Relaxed structures from a DFT study of Hf on Ta's site at the coherent twin boundary on (112) in Ta (Im-3m)

They can include metastable forms and reference structures, such as a clean host or a free molecule. Learned potentials proposed many of the starting structures, and made any amorphous part.

A guest at one site (HfTa155), relaxed in r2SCAN with the slip held:
156
Lattice="0 -9.348 0 8.5867 4.674 0 0 0 35.1495" pbc="T T T"
Ta 0.495 -7.011 0.646
Ta 3.356 -7.011 0.649
Ta 0.495 -2.337 0.643
Ta 3.358 -2.337 0.646
Ta 6.218 -2.337 0.65
Ta 6.218 2.337 0.648
Ta 2.408 -4.675 1.994
Ta 5.27 -4.676 2.001
Ta 8.134 -4.676 1.995
Ta 2.408 0.001 1.994
Ta 5.27 0.002 2.001
Ta 8.134 0.002 1.995
Ta 1.453 -7.011 3.344
Ta 1.451 -2.337 3.339
Ta 4.317 -2.337 3.346
Ta 7.177 -2.337 3.34
Ta 4.318 2.337 3.349
Ta 7.176 2.337 3.345
Ta 0.492 -4.67 4.688
Ta 3.356 -4.675 4.695
Ta 6.22 -4.679 4.699
Ta 0.492 -0.004 4.688
Ta 3.356 0.001 4.695
Ta 6.22 0.005 4.699
Ta 2.396 -2.337 6.031
Ta 5.255 -2.337 6.048
Ta 8.106 -2.337 6.018
Ta 8.111 2.337 6.045
Ta 2.396 -7.011 6.061
Ta 5.252 2.337 6.058
Ta 1.458 -4.64 7.335
Ta 1.458 -0.034 7.335
Ta 4.306 -4.67 7.363
Ta 7.168 -4.667 7.368
Ta 4.306 -0.004 7.363
Ta 7.168 -0.007 7.368
Hf 0.587 -7.011 8.768
Ta 3.505 -7.011 8.785
Ta 0.582 -2.337 8.765
Ta 3.423 -2.337 8.755
Ta 6.252 -2.337 8.759
Ta 6.33 2.337 8.771
Ta 2.032 -4.661 10.115
Ta 4.879 -4.671 10.125
Ta 7.726 -4.679 10.138
Ta 2.032 -0.013 10.115
Ta 4.879 -0.003 10.125
Ta 7.726 0.005 10.138
Ta 2.879 -7.011 11.525
Ta 0.008 -2.337 11.528
Ta 2.871 -2.337 11.526
Ta 5.739 -2.337 11.523
Ta 5.736 2.337 11.521
Ta 0.005 -7.011 11.567
Ta 0.963 -4.672 12.837
Ta 3.824 -4.673 12.834
Ta 6.685 -4.675 12.837
Ta 0.963 -0.002 12.837
Ta 3.824 -0.001 12.834
Ta 6.685 0.001 12.837
Ta 1.926 -7.011 14.192
Ta 1.922 -2.337 14.19
Ta 4.786 -2.337 14.186
Ta 7.648 -2.337 14.201
Ta 4.79 2.337 14.184
Ta 7.649 2.337 14.192
Ta 0.023 -4.672 15.539
Ta 2.884 -4.673 15.538
Ta 5.746 -4.674 15.537
Ta 0.023 -0.002 15.539
Ta 2.884 -0.001 15.538
Ta 5.746 0.001 15.537
Ta 0.979 -7.011 16.888
Ta 3.839 -7.011 16.882
Ta 0.977 -2.337 16.89
Ta 3.84 -2.337 16.885
Ta 6.702 -2.337 16.886
Ta 6.7 2.337 16.887
Ta 1.927 -4.674 18.237
Ta 4.788 -4.674 18.235
Ta 7.65 -4.674 18.237
Ta 1.927 0 18.237
Ta 4.788 0 18.235
Ta 7.65 0 18.237
Ta 0.014 -7.011 19.586
Ta 2.875 -7.011 19.584
Ta 0.012 -2.337 19.587
Ta 2.876 -2.337 19.584
Ta 5.739 -2.337 19.585
Ta 5.737 2.337 19.585
Ta 0.968 -4.674 20.934
Ta 3.831 -4.674 20.932
Ta 6.693 -4.674 20.933
Ta 0.968 0 20.934
Ta 3.831 0 20.932
Ta 6.693 0 20.933
Ta 1.926 -7.011 22.282
Ta 1.927 -2.337 22.282
Ta 4.789 -2.337 22.282
Ta 7.651 -2.337 22.282
Ta 4.788 2.337 22.282
Ta 7.651 2.337 22.283
Ta 0.03 -4.674 23.636
Ta 2.893 -4.674 23.635
Ta 5.755 -4.674 23.635
Ta 0.03 0 23.636
Ta 2.893 0 23.635
Ta 5.755 0 23.635
Ta 0.981 -7.011 24.941
Ta 3.843 -7.011 24.941
Ta 0.981 -2.337 24.941
Ta 3.843 -2.337 24.941
Ta 6.705 -2.337 24.942
Ta 6.706 2.337 24.941
Ta 1.836 -4.674 26.343
Ta 4.698 -4.674 26.343
Ta 7.56 -4.674 26.343
Ta 1.836 0 26.343
Ta 4.698 0 26.343
Ta 7.56 0 26.343
Ta 0.404 -7.011 27.69
Ta 3.267 -7.011 27.69
Ta 0.404 -2.337 27.69
Ta 3.267 -2.337 27.69
Ta 6.129 -2.337 27.69
Ta 6.129 2.337 27.69
Ta 2.412 -4.674 29.091
Ta 5.274 -4.674 29.092
Ta 8.136 -4.674 29.092
Ta 2.412 0 29.091
Ta 5.274 0 29.092
Ta 8.136 0 29.092
Ta 1.461 -7.011 30.396
Ta 1.461 -2.337 30.397
Ta 4.323 -2.337 30.398
Ta 7.185 -2.337 30.398
Ta 4.324 2.337 30.397
Ta 7.186 2.337 30.397
Ta 0.495 -4.674 31.75
Ta 0.495 0 31.75
Ta 3.358 -4.674 31.751
Ta 6.22 -4.674 31.751
Ta 3.358 0 31.751
Ta 6.22 0 31.751
Ta 2.399 -7.011 33.099
Ta 2.4 -2.337 33.099
Ta 5.262 -2.337 33.1
Ta 8.124 -2.337 33.099
Ta 5.261 2.337 33.1
Ta 8.123 2.337 33.098
Ta 1.445 -4.674 34.446
Ta 4.307 -4.675 34.449
Ta 7.169 -4.674 34.447
Ta 1.445 0 34.446
Ta 4.307 0.001 34.449
Ta 7.169 0 34.447

A guest at one site (HfTa155), relaxed in r2SCAN with the slip held:
156
Lattice="0 -9.348 0 8.5867 4.674 0 0 0 35.1495" pbc="T T T"
Ta 0.494 -7.008 0.644
Ta 3.355 -7.011 0.643
Ta 0.494 -2.34 0.644
Ta 3.355 -2.337 0.643
Ta 6.217 -2.334 0.649
Ta 6.217 2.334 0.649
Ta 2.404 -4.674 1.989
Ta 5.267 -4.674 1.992
Ta 8.13 -4.674 1.982
Ta 2.412 0 2.002
Ta 5.276 0 1.999
Ta 8.128 0 1.998
Ta 1.453 -7.006 3.34
Ta 1.453 -2.342 3.34
Ta 4.316 -2.338 3.343
Ta 7.183 -2.336 3.35
Ta 4.316 2.338 3.343
Ta 7.183 2.336 3.35
Ta 0.483 0 4.637
Ta 0.496 -4.674 4.701
Ta 3.366 -4.674 4.681
Ta 6.22 -4.674 4.689
Ta 3.359 0 4.711
Ta 6.222 0 4.7
Ta 2.411 -6.968 6.03
Ta 2.411 -2.38 6.03
Ta 5.266 -2.346 6.049
Ta 5.266 2.346 6.049
Ta 8.131 -2.35 6.064
Ta 8.131 2.35 6.064
Ta 4.373 0 7.349
Ta 1.435 -4.674 7.37
Ta 4.294 -4.674 7.365
Ta 7.113 -4.674 7.362
Hf 1.461 0 7.362
Ta 7.176 0 7.365
Ta 0.578 -6.978 8.81
Ta 3.443 -7.01 8.765
Ta 0.578 -2.37 8.81
Ta 3.443 -2.338 8.765
Ta 6.306 -2.344 8.767
Ta 6.306 2.344 8.767
Ta 2.016 -4.674 10.128
Ta 4.878 -4.674 10.119
Ta 7.738 -4.674 10.132
Ta 4.854 0 10.11
Ta 7.726 0 10.125
Ta 2 0 10.179
Ta 0.005 -7.008 11.536
Ta 2.866 -7.008 11.528
Ta 0.005 -2.34 11.536
Ta 2.866 -2.34 11.528
Ta 5.728 -2.335 11.523
Ta 5.728 2.335 11.523
Ta 0.96 -4.674 12.842
Ta 3.822 -4.674 12.833
Ta 6.678 -4.674 12.835
Ta 0.954 0 12.845
Ta 3.82 0 12.832
Ta 6.682 0 12.829
Ta 1.926 -7.01 14.192
Ta 1.926 -2.338 14.192
Ta 4.787 -2.337 14.186
Ta 7.648 -2.335 14.189
Ta 4.787 2.337 14.186
Ta 7.648 2.335 14.189
Ta 0.023 -4.674 15.541
Ta 2.885 -4.674 15.54
Ta 5.746 -4.674 15.535
Ta 0.022 0 15.54
Ta 2.887 0 15.538
Ta 5.747 0 15.531
Ta 0.979 -7.011 16.888
Ta 3.841 -7.011 16.886
Ta 0.979 -2.337 16.888
Ta 3.841 -2.337 16.886
Ta 6.703 -2.337 16.885
Ta 6.703 2.337 16.885
Ta 1.928 -4.674 18.238
Ta 4.791 -4.674 18.235
Ta 7.653 -4.674 18.236
Ta 1.928 0 18.236
Ta 4.791 0 18.234
Ta 7.653 0 18.236
Ta 0.016 -7.011 19.585
Ta 2.879 -7.011 19.584
Ta 0.016 -2.337 19.585
Ta 2.879 -2.337 19.584
Ta 5.741 -2.337 19.583
Ta 5.741 2.337 19.583
Ta 0.972 -4.674 20.934
Ta 3.834 -4.674 20.932
Ta 6.696 -4.674 20.931
Ta 0.971 0 20.933
Ta 3.834 0 20.932
Ta 6.696 0 20.932
Ta 1.93 -7.011 22.282
Ta 1.93 -2.337 22.282
Ta 4.793 -2.337 22.281
Ta 7.654 -2.337 22.281
Ta 4.793 2.337 22.281
Ta 7.654 2.337 22.281
Ta 0.033 -4.674 23.634
Ta 2.896 -4.674 23.634
Ta 5.758 -4.674 23.634
Ta 0.033 0 23.634
Ta 2.896 0 23.634
Ta 5.758 0 23.634
Ta 0.984 -7.01 24.94
Ta 3.846 -7.011 24.94
Ta 0.984 -2.337 24.94
Ta 3.846 -2.337 24.94
Ta 6.708 -2.337 24.94
Ta 6.708 2.337 24.94
Ta 1.838 -4.674 26.342
Ta 4.7 -4.674 26.341
Ta 7.562 -4.674 26.341
Ta 1.837 0 26.341
Ta 4.7 0 26.342
Ta 7.562 0 26.342
Ta 0.403 -7.011 27.688
Ta 3.266 -7.011 27.689
Ta 0.403 -2.337 27.688
Ta 3.266 -2.337 27.689
Ta 6.128 -2.337 27.689
Ta 6.128 2.337 27.689
Ta 2.411 -4.674 29.091
Ta 5.273 -4.674 29.091
Ta 8.134 -4.674 29.092
Ta 2.411 0 29.089
Ta 5.273 0 29.091
Ta 8.136 0 29.09
Ta 1.459 -7.012 30.396
Ta 1.459 -2.336 30.396
Ta 4.321 -2.337 30.397
Ta 7.183 -2.337 30.397
Ta 4.321 2.337 30.397
Ta 7.183 2.337 30.397
Ta 0.492 -4.674 31.748
Ta 3.355 -4.674 31.749
Ta 6.218 -4.674 31.75
Ta 0.493 0 31.749
Ta 3.355 0 31.75
Ta 6.217 0 31.749
Ta 2.397 -7.011 33.097
Ta 2.397 -2.337 33.097
Ta 5.259 -2.336 33.099
Ta 8.122 -2.337 33.098
Ta 5.259 2.336 33.099
Ta 8.122 2.337 33.098
Ta 1.441 -4.674 34.442
Ta 4.305 -4.674 34.444
Ta 7.165 -4.674 34.449
Ta 1.443 0 34.448
Ta 7.164 0 34.446
Ta 4.304 0 34.451

A guest at one site (HfTa155), relaxed in r2SCAN with the slip held:
156
Lattice="0 -9.348 0 8.5867 4.674 0 0 0 35.1495" pbc="T T T"
Ta 0.494 -7.011 0.633
Ta 3.36 -7.011 0.645
Ta 0.495 -2.337 0.647
Ta 3.356 -2.337 0.641
Ta 6.218 -2.337 0.646
Ta 6.224 2.337 0.648
Ta 2.408 -4.67 1.988
Ta 5.271 -4.674 1.998
Ta 8.136 -4.675 1.999
Ta 2.408 -0.004 1.988
Ta 5.271 0 1.998
Ta 8.136 0.001 1.999
Ta 1.442 -7.011 3.296
Ta 1.452 -2.337 3.348
Ta 4.323 -2.337 3.334
Ta 7.18 -2.337 3.348
Ta 7.176 2.337 3.346
Ta 4.316 2.337 3.354
Ta 0.499 -4.683 4.701
Ta 6.227 -4.674 4.701
Ta 3.375 -4.634 4.672
Ta 0.499 0.009 4.701
Ta 3.375 -0.04 4.672
Ta 6.227 0 4.701
Hf 2.397 -7.011 6.066
Ta 2.389 -2.337 6.055
Ta 5.239 -2.337 6.06
Ta 8.069 -2.337 6.066
Ta 5.302 2.337 6.058
Ta 8.127 2.337 6.053
Ta 4.286 -4.689 7.365
Ta 7.153 -4.673 7.369
Ta 1.416 -4.633 7.389
Ta 1.416 -0.041 7.389
Ta 4.286 0.015 7.365
Ta 7.153 -0.001 7.369
Ta 0.58 -7.011 8.764
Ta 3.473 -7.011 8.826
Ta 0.58 -2.337 8.79
Ta 3.449 -2.337 8.771
Ta 6.31 -2.337 8.777
Ta 6.317 2.337 8.781
Ta 2.017 -4.67 10.128
Ta 4.88 -4.672 10.126
Ta 7.741 -4.674 10.125
Ta 2.017 -0.004 10.128
Ta 4.88 -0.002 10.126
Ta 7.741 0 10.125
Ta 0.01 -7.011 11.522
Ta 2.873 -7.011 11.539
Ta 0.008 -2.337 11.537
Ta 2.869 -2.337 11.527
Ta 5.735 -2.337 11.526
Ta 5.731 2.337 11.529
Ta 0.959 -4.674 12.834
Ta 3.824 -4.673 12.836
Ta 6.685 -4.673 12.834
Ta 0.959 0 12.834
Ta 3.824 -0.001 12.836
Ta 6.685 -0.001 12.834
Ta 1.924 -7.011 14.189
Ta 1.926 -2.337 14.188
Ta 4.789 -2.337 14.187
Ta 7.651 -2.337 14.187
Ta 4.788 2.337 14.189
Ta 7.649 2.337 14.188
Ta 0.022 -4.674 15.537
Ta 2.884 -4.673 15.538
Ta 5.747 -4.673 15.537
Ta 0.022 0 15.537
Ta 2.884 -0.001 15.538
Ta 5.747 -0.001 15.537
Ta 0.978 -7.011 16.885
Ta 3.839 -7.011 16.885
Ta 0.977 -2.337 16.886
Ta 3.839 -2.337 16.884
Ta 6.702 -2.337 16.885
Ta 6.701 2.337 16.884
Ta 1.926 -4.674 18.234
Ta 4.788 -4.674 18.234
Ta 7.651 -4.674 18.234
Ta 1.926 0 18.234
Ta 4.788 0 18.234
Ta 7.651 0 18.234
Ta 0.013 -7.011 19.583
Ta 2.875 -7.011 19.583
Ta 0.013 -2.337 19.583
Ta 2.875 -2.337 19.583
Ta 5.738 -2.337 19.583
Ta 5.737 2.337 19.583
Ta 0.968 -4.674 20.931
Ta 3.83 -4.674 20.931
Ta 6.693 -4.674 20.931
Ta 0.968 0 20.931
Ta 3.83 0 20.931
Ta 6.693 0 20.931
Ta 1.927 -7.011 22.28
Ta 1.927 -2.337 22.28
Ta 4.789 -2.337 22.28
Ta 7.651 -2.337 22.28
Ta 4.789 2.337 22.28
Ta 7.651 2.337 22.28
Ta 0.031 -4.674 23.633
Ta 2.893 -4.674 23.633
Ta 5.755 -4.674 23.633
Ta 0.031 0 23.633
Ta 2.893 0 23.633
Ta 5.755 0 23.633
Ta 0.981 -7.011 24.938
Ta 3.843 -7.011 24.938
Ta 0.981 -2.337 24.938
Ta 3.844 -2.337 24.939
Ta 6.706 -2.337 24.939
Ta 6.706 2.337 24.939
Ta 1.837 -4.674 26.34
Ta 4.699 -4.674 26.341
Ta 7.561 -4.674 26.34
Ta 1.837 0 26.34
Ta 4.699 0 26.341
Ta 7.561 0 26.34
Ta 0.405 -7.011 27.688
Ta 3.268 -7.011 27.686
Ta 0.406 -2.337 27.687
Ta 3.268 -2.337 27.688
Ta 6.13 -2.337 27.688
Ta 6.13 2.337 27.688
Ta 2.413 -4.674 29.089
Ta 5.276 -4.674 29.09
Ta 8.138 -4.674 29.09
Ta 2.413 0 29.089
Ta 5.276 0 29.09
Ta 8.138 0 29.09
Ta 1.463 -7.011 30.395
Ta 1.461 -2.337 30.393
Ta 4.325 -2.337 30.395
Ta 7.187 -2.337 30.396
Ta 4.325 2.337 30.395
Ta 7.186 2.337 30.395
Ta 0.497 -4.674 31.747
Ta 3.359 -4.674 31.746
Ta 6.221 -4.675 31.749
Ta 0.497 0 31.747
Ta 3.359 0 31.746
Ta 6.221 0.001 31.749
Ta 2.402 -7.011 33.097
Ta 2.4 -2.337 33.093
Ta 5.263 -2.337 33.095
Ta 8.124 -2.337 33.1
Ta 5.263 2.337 33.101
Ta 8.123 2.337 33.098
Ta 1.445 -4.671 34.443
Ta 4.307 -4.674 34.444
Ta 7.168 -4.675 34.45
Ta 1.445 -0.003 34.443
Ta 4.307 0 34.444
Ta 7.168 0.001 34.45

A guest at one site (HfTa155), relaxed in r2SCAN with the slip held:
156
Lattice="0 -9.348 0 8.5867 4.674 0 0 0 35.1495" pbc="T T T"
Ta 3.378 -6.969 0.625
Ta 3.378 -2.379 0.625
Ta 0.504 -7.022 0.654
Ta 0.504 -2.326 0.654
Ta 6.23 -2.338 0.65
Ta 6.23 2.338 0.65
Ta 2.409 -4.674 2.005
Ta 5.258 -4.674 2.006
Ta 8.078 -4.674 2.003
Hf 2.413 0 2.01
Ta 5.329 0 2.004
Ta 8.146 0 2.005
Ta 1.431 -6.968 3.384
Ta 1.431 -2.38 3.384
Ta 4.304 -2.325 3.354
Ta 7.166 -2.338 3.358
Ta 4.304 2.325 3.354
Ta 7.166 2.338 3.358
Ta 0.484 -4.674 4.726
Ta 3.356 -4.674 4.71
Ta 6.215 -4.674 4.712
Ta 0.49 0 4.701
Ta 6.215 0 4.713
Ta 3.366 0 4.766
Ta 2.388 -7.007 6.073
Ta 2.388 -2.341 6.073
Ta 5.248 -2.34 6.066
Ta 8.112 -2.337 6.066
Ta 5.248 2.34 6.066
Ta 8.112 2.337 6.066
Ta 1.438 -4.674 7.38
Ta 4.3 -4.674 7.374
Ta 7.155 -4.674 7.372
Ta 1.435 0 7.374
Ta 4.301 0 7.384
Ta 7.162 0 7.374
Ta 0.582 -7.011 8.778
Ta 3.444 -7.01 8.778
Ta 0.582 -2.337 8.778
Ta 3.444 -2.338 8.778
Ta 6.308 -2.339 8.773
Ta 6.308 2.339 8.773
Ta 2.013 -4.674 10.126
Ta 4.876 -4.674 10.123
Ta 7.739 -4.674 10.121
Ta 2.014 0 10.123
Ta 4.877 0 10.124
Ta 7.738 0 10.124
Ta 0.007 -7.011 11.525
Ta 2.87 -7.011 11.527
Ta 0.007 -2.337 11.525
Ta 2.87 -2.337 11.527
Ta 5.732 -2.338 11.526
Ta 5.732 2.338 11.526
Ta 0.959 -4.674 12.832
Ta 3.822 -4.674 12.832
Ta 6.683 -4.674 12.831
Ta 0.959 0 12.831
Ta 3.821 0 12.832
Ta 6.683 0 12.831
Ta 1.925 -7.011 14.185
Ta 1.925 -2.337 14.185
Ta 4.787 -2.337 14.184
Ta 7.649 -2.337 14.184
Ta 4.787 2.337 14.184
Ta 7.649 2.337 14.184
Ta 0.022 -4.674 15.533
Ta 2.884 -4.674 15.533
Ta 5.746 -4.674 15.533
Ta 0.021 0 15.533
Ta 2.884 0 15.533
Ta 5.746 0 15.533
Ta 0.977 -7.011 16.881
Ta 3.84 -7.011 16.881
Ta 0.977 -2.337 16.881
Ta 3.84 -2.337 16.881
Ta 6.702 -2.337 16.881
Ta 6.702 2.337 16.881
Ta 1.927 -4.674 18.23
Ta 4.789 -4.674 18.231
Ta 7.651 -4.674 18.23
Ta 1.927 0 18.23
Ta 4.789 0 18.231
Ta 7.651 0 18.23
Ta 0.014 -7.011 19.58
Ta 2.876 -7.011 19.58
Ta 0.014 -2.337 19.58
Ta 2.876 -2.337 19.58
Ta 5.738 -2.337 19.58
Ta 5.738 2.337 19.58
Ta 0.97 -4.674 20.927
Ta 3.832 -4.674 20.927
Ta 6.694 -4.674 20.928
Ta 0.969 0 20.928
Ta 3.832 0 20.928
Ta 6.694 0 20.927
Ta 1.928 -7.011 22.276
Ta 1.928 -2.337 22.276
Ta 4.791 -2.337 22.276
Ta 7.653 -2.337 22.276
Ta 4.791 2.337 22.276
Ta 7.653 2.337 22.276
Ta 0.032 -4.674 23.629
Ta 2.894 -4.674 23.629
Ta 5.756 -4.674 23.629
Ta 0.031 0 23.63
Ta 2.894 0 23.629
Ta 5.757 0 23.629
Ta 0.983 -7.011 24.935
Ta 3.845 -7.011 24.935
Ta 0.983 -2.337 24.935
Ta 3.845 -2.337 24.935
Ta 6.707 -2.338 24.935
Ta 6.707 2.338 24.935
Ta 1.838 -4.674 26.336
Ta 4.7 -4.674 26.336
Ta 7.564 -4.674 26.338
Ta 1.839 0 26.336
Ta 4.701 0 26.337
Ta 7.563 0 26.336
Ta 0.408 -7.011 27.684
Ta 3.271 -7.011 27.683
Ta 0.408 -2.337 27.684
Ta 3.271 -2.337 27.683
Ta 6.132 -2.337 27.685
Ta 6.132 2.337 27.685
Ta 2.415 -4.674 29.083
Ta 5.278 -4.674 29.084
Ta 8.138 -4.674 29.088
Ta 2.416 0 29.086
Ta 5.278 0 29.089
Ta 8.14 0 29.086
Ta 1.465 -7.008 30.391
Ta 1.465 -2.34 30.391
Ta 4.327 -2.336 30.391
Ta 7.188 -2.336 30.395
Ta 4.327 2.336 30.391
Ta 7.188 2.336 30.395
Ta 0.497 -4.674 31.746
Ta 3.359 -4.674 31.741
Ta 6.222 -4.674 31.744
Ta 0.496 0 31.733
Ta 3.363 0 31.746
Ta 6.228 0 31.747
Ta 2.402 -7.007 33.09
Ta 2.402 -2.341 33.09
Ta 5.265 -2.337 33.097
Ta 8.13 -2.335 33.099
Ta 5.265 2.337 33.097
Ta 8.13 2.335 33.099
Ta 1.445 -4.674 34.448
Ta 4.316 -4.674 34.434
Ta 7.17 -4.674 34.444
Ta 1.432 0 34.396
Ta 7.17 0 34.446
Ta 4.309 0 34.457

A guest at one site (HfTa155), relaxed in r2SCAN with the slip held:
156
Lattice="0 -9.348 0 8.5867 4.674 0 0 0 35.1495" pbc="T T T"
Hf 0.495 -7.011 0.655
Ta 3.413 -7.011 0.657
Ta 0.495 -2.337 0.655
Ta 3.344 -2.337 0.656
Ta 6.165 -2.337 0.652
Ta 6.233 2.337 0.654
Ta 2.4 -4.686 2.005
Ta 5.261 -4.674 2.009
Ta 8.113 -4.717 2.034
Ta 2.4 0.012 2.005
Ta 5.261 0 2.009
Ta 8.113 0.043 2.034
Ta 7.176 -2.337 3.349
Ta 1.466 -7.011 3.414
Ta 1.454 -2.337 3.36
Ta 4.314 -2.337 3.362
Ta 4.315 2.337 3.364
Ta 7.169 2.337 3.376
Ta 0.494 -4.671 4.72
Ta 3.353 -4.671 4.711
Ta 6.217 -4.673 4.712
Ta 0.494 -0.003 4.72
Ta 3.353 -0.003 4.711
Ta 6.217 -0.001 4.712
Ta 2.392 -7.011 6.078
Ta 2.391 -2.337 6.067
Ta 5.247 -2.337 6.065
Ta 8.111 -2.337 6.067
Ta 5.254 2.337 6.067
Ta 8.116 2.337 6.073
Ta 1.439 -4.672 7.376
Ta 4.303 -4.673 7.37
Ta 7.163 -4.674 7.375
Ta 1.439 -0.002 7.376
Ta 4.303 -0.001 7.37
Ta 7.163 0 7.375
Ta 0.584 -7.011 8.775
Ta 3.448 -7.011 8.775
Ta 0.585 -2.337 8.779
Ta 3.448 -2.337 8.775
Ta 6.309 -2.337 8.772
Ta 6.308 2.337 8.777
Ta 2.016 -4.673 10.124
Ta 4.879 -4.673 10.122
Ta 7.74 -4.674 10.124
Ta 2.016 -0.001 10.124
Ta 4.879 -0.001 10.122
Ta 7.74 0 10.124
Ta 0.01 -7.011 11.525
Ta 2.871 -7.011 11.525
Ta 0.008 -2.337 11.526
Ta 2.871 -2.337 11.525
Ta 5.733 -2.337 11.525
Ta 5.733 2.337 11.525
Ta 0.96 -4.674 12.831
Ta 3.822 -4.674 12.83
Ta 6.684 -4.674 12.831
Ta 0.96 0 12.831
Ta 3.822 0 12.83
Ta 6.684 0 12.831
Ta 1.926 -7.011 14.183
Ta 1.925 -2.337 14.183
Ta 4.788 -2.337 14.183
Ta 7.65 -2.337 14.183
Ta 4.788 2.337 14.183
Ta 7.65 2.337 14.184
Ta 0.022 -4.674 15.532
Ta 2.884 -4.674 15.532
Ta 5.746 -4.674 15.532
Ta 0.022 0 15.532
Ta 2.884 0 15.532
Ta 5.746 0 15.532
Ta 0.977 -7.011 16.88
Ta 3.84 -7.011 16.88
Ta 0.977 -2.337 16.88
Ta 3.84 -2.337 16.88
Ta 6.702 -2.337 16.88
Ta 6.702 2.337 16.88
Ta 1.926 -4.674 18.229
Ta 4.789 -4.674 18.229
Ta 7.651 -4.674 18.229
Ta 1.926 0 18.229
Ta 4.789 0 18.229
Ta 7.651 0 18.229
Ta 0.014 -7.011 19.579
Ta 2.876 -7.011 19.578
Ta 0.013 -2.337 19.578
Ta 2.876 -2.337 19.579
Ta 5.738 -2.337 19.578
Ta 5.738 2.337 19.578
Ta 0.969 -4.674 20.927
Ta 3.831 -4.674 20.927
Ta 6.693 -4.674 20.926
Ta 0.969 0 20.927
Ta 3.831 0 20.927
Ta 6.693 0 20.926
Ta 1.928 -7.011 22.275
Ta 1.928 -2.337 22.275
Ta 4.79 -2.337 22.276
Ta 7.652 -2.337 22.275
Ta 4.79 2.337 22.275
Ta 7.652 2.337 22.275
Ta 0.031 -4.674 23.628
Ta 2.894 -4.674 23.628
Ta 5.756 -4.674 23.628
Ta 0.031 0 23.628
Ta 2.894 0 23.628
Ta 5.756 0 23.628
Ta 0.981 -7.011 24.934
Ta 3.844 -7.011 24.934
Ta 0.983 -2.337 24.933
Ta 3.845 -2.337 24.934
Ta 6.707 -2.337 24.934
Ta 6.706 2.337 24.934
Ta 1.837 -4.674 26.335
Ta 4.699 -4.675 26.337
Ta 7.562 -4.675 26.335
Ta 1.837 0 26.335
Ta 4.699 0.001 26.337
Ta 7.562 0.001 26.335
Ta 0.407 -7.011 27.683
Ta 3.269 -7.011 27.687
Ta 0.406 -2.337 27.68
Ta 3.269 -2.337 27.682
Ta 6.129 -2.337 27.684
Ta 6.13 2.337 27.684
Ta 2.414 -4.674 29.084
Ta 5.275 -4.675 29.088
Ta 8.139 -4.676 29.083
Ta 2.414 0 29.084
Ta 5.275 0.001 29.088
Ta 8.139 0.002 29.083
Ta 1.466 -7.011 30.392
Ta 1.461 -2.337 30.386
Ta 4.323 -2.337 30.391
Ta 7.185 -2.337 30.381
Ta 4.331 2.337 30.394
Ta 7.187 2.337 30.392
Ta 0.497 -4.671 31.739
Ta 3.36 -4.675 31.747
Ta 6.224 -4.677 31.748
Ta 0.497 -0.003 31.739
Ta 3.36 0.001 31.747
Ta 6.224 0.003 31.748
Ta 8.112 -2.337 33.045
Ta 2.401 -7.011 33.11
Ta 2.408 -2.337 33.082
Ta 5.262 -2.337 33.095
Ta 5.263 2.337 33.097
Ta 8.124 2.337 33.099
Ta 4.317 -4.674 34.45
Ta 1.465 -4.631 34.425
Ta 1.465 -0.043 34.425
Ta 4.317 0 34.45
Ta 7.178 -4.662 34.453
Ta 7.178 -0.012 34.453
